Relaxed structures from a DFT study of a free-standing 2.24 nm thick (110) film of W (Im-3m); 10 atomic layers

They can include metastable forms, forms that only their symmetry keeps from distorting, and reference structures, such as a clean host or a free molecule. Many lattices were held, and may come from another functional.

A film (10 W atoms), relaxed in PBEsol:
10
Lattice="2.7477 0 0 -0.9159 2.5906 0 0 0 35.2" pbc="T T F"
W 0.916 1.295 7.658
W 0 0 9.803
W 0.916 1.295 12.033
W 0 0 14.261
W 0.916 1.295 16.489
W 0 0 18.711
W 0.916 1.295 20.939
W 0 0 23.167
W 0.916 1.295 25.397
W 0 0 27.542

A film (10 W atoms), relaxed in r2SCAN:
10
Lattice="2.7477 0 0 -0.9159 2.5906 0 0 0 35.2" pbc="T T F"
W 0.916 1.295 7.574
W 0 0 9.737
W 0.916 1.295 11.99
W 0 0 14.233
W 0.916 1.295 16.479
W 0 0 18.721
W 0.916 1.295 20.967
W 0 0 23.21
W 0.916 1.295 25.463
W 0 0 27.626
